Relaxed structures: Y2Mn3NiSi4

In Y2Mn3NiSi4, a fraction x of the Mn atoms was replaced by Re. Every composition used one cell of 20 atoms with 6 of these sites, and the atoms and the lattice relaxed.

Y2Mn3NiSi4 (P-4m2), spin-polarized, relaxed in r2SCAN:
{"group": "P-4m2", "cell": {"a": 3.913, "c": 10.32}, "sites": [["Mn", "1a", 0, 0, 0], ["Mn", "1b", 0.5, 0.5, 0], ["Mn", "1c", 0.5, 0.5, 0.5], ["Ni", "1d", 0, 0, 0.5], ["Si", "2g", 0, 0.5, 0.1347], ["Si", "2g", 0, 0.5, 0.3692], ["Y", "2g", 0, 0.5, 0.7471]]}

Y2Mn2ReNiSi4 (I-4), spin-polarized, relaxed in PBEsol (doubtful):
{"group": "I-4", "cell": {"a": 5.535, "c": 20.181}, "sites": [["Mn", "2b", 0, 0, 0.5], ["Mn", "2d", 0, 0.5, 0.75], ["Mn", "4f", 0, 0.5, 0], ["Ni", "4e", 0, 0, 0.25], ["Re", "2a", 0, 0, 0], ["Re", "2c", 0, 0.5, 0.25], ["Si", "8g", 0.2424, 0.7432, 0.6888], ["Si", "8g", 0.2458, 0.7535, 0.567], ["Y", "8g", 0.2495, 0.2499, 0.1275]]}

Y2Mn2ReNiSi4 (I-4), spin-polarized, relaxed in HSE06:
{"group": "I-4", "cell": {"a": 5.657, "c": 20.868}, "sites": [["Mn", "2b", 0, 0, 0.5], ["Mn", "2d", 0, 0.5, 0.75], ["Mn", "4f", 0, 0.5, 0.5005], ["Ni", "4e", 0, 0, 0.2505], ["Re", "2a", 0, 0, 0], ["Re", "2c", 0, 0.5, 0.25], ["Si", "8g", 0.2404, 0.7576, 0.0712], ["Si", "8g", 0.2413, 0.7427, 0.1867], ["Y", "8g", 0.2484, 0.7492, 0.8708]]}

Y4Mn3Re3Ni2Si8 (I-42m), spin-polarized, relaxed in PBEsol:
{"group": "I-42m", "cell": {"a": 5.565, "c": 20.255}, "sites": [["Mn", "2b", 0, 0, 0.5], ["Mn", "4e", 0, 0, 0.2499], ["Ni", "4c", 0, 0.5, 0], ["Re", "2a", 0, 0, 0], ["Re", "4d", 0, 0.5, 0.25], ["Si", "8i", 0.2427, 0.2427, 0.4398], ["Si", "8i", 0.2496, 0.2496, 0.3186], ["Y", "8i", 0.2499, 0.2499, 0.6209]]}

Y4Mn3Re3Ni2Si8 (I-42m), spin-polarized, relaxed in HSE06:
{"group": "I-42m", "cell": {"a": 5.627, "c": 20.81}, "sites": [["Mn", "2b", 0, 0, 0.5], ["Mn", "4e", 0, 0, 0.2505], ["Ni", "4c", 0, 0.5, 0], ["Re", "2a", 0, 0, 0], ["Re", "4d", 0, 0.5, 0.25], ["Si", "8i", 0.2415, 0.2415, 0.9358], ["Si", "8i", 0.249, 0.249, 0.8189], ["Y", "8i", 0.2487, 0.2487, 0.6216]]}

Y4MnRe5Ni2Si8 (I-42m), spin-polarized, relaxed in PBEsol:
{"group": "I-42m", "cell": {"a": 5.61, "c": 20.431}, "sites": [["Mn", "2b", 0, 0, 0.5], ["Ni", "4d", 0, 0.5, 0.25], ["Re", "2a", 0, 0, 0], ["Re", "4c", 0, 0.5, 0], ["Re", "4e", 0, 0, 0.25], ["Si", "8i", 0.2443, 0.2443, 0.5687], ["Si", "8i", 0.2498, 0.2498, 0.688], ["Y", "8i", 0.2488, 0.2488, 0.8722]]}

Y2Re3NiSi4 (P-4m2), relaxed in r2SCAN:
{"group": "P-4m2", "cell": {"a": 4.021, "c": 10.212}, "sites": [["Ni", "1d", 0, 0, 0.5], ["Re", "1a", 0, 0, 0], ["Re", "1b", 0.5, 0.5, 0], ["Re", "1c", 0.5, 0.5, 0.5], ["Si", "2g", 0, 0.5, 0.137], ["Si", "2g", 0, 0.5, 0.3784], ["Y", "2g", 0, 0.5, 0.7423]]}

Y2Re3NiSi4 (P-4m2), relaxed in PBEsol:
{"group": "P-4m2", "cell": {"a": 3.987, "c": 10.206}, "sites": [["Ni", "1d", 0, 0, 0.5], ["Re", "1a", 0, 0, 0], ["Re", "1b", 0.5, 0.5, 0], ["Re", "1c", 0.5, 0.5, 0.5], ["Si", "2g", 0, 0.5, 0.1389], ["Si", "2g", 0, 0.5, 0.3772], ["Y", "2g", 0, 0.5, 0.7431]]}

Y2Re3NiSi4 (P-4m2), relaxed in HSE06:
{"group": "P-4m2", "cell": {"a": 4.008, "c": 10.206}, "sites": [["Ni", "1d", 0, 0, 0.5], ["Re", "1a", 0, 0, 0], ["Re", "1b", 0.5, 0.5, 0], ["Re", "1c", 0.5, 0.5, 0.5], ["Si", "2g", 0, 0.5, 0.137], ["Si", "2g", 0, 0.5, 0.3788], ["Y", "2g", 0, 0.5, 0.7417]]}
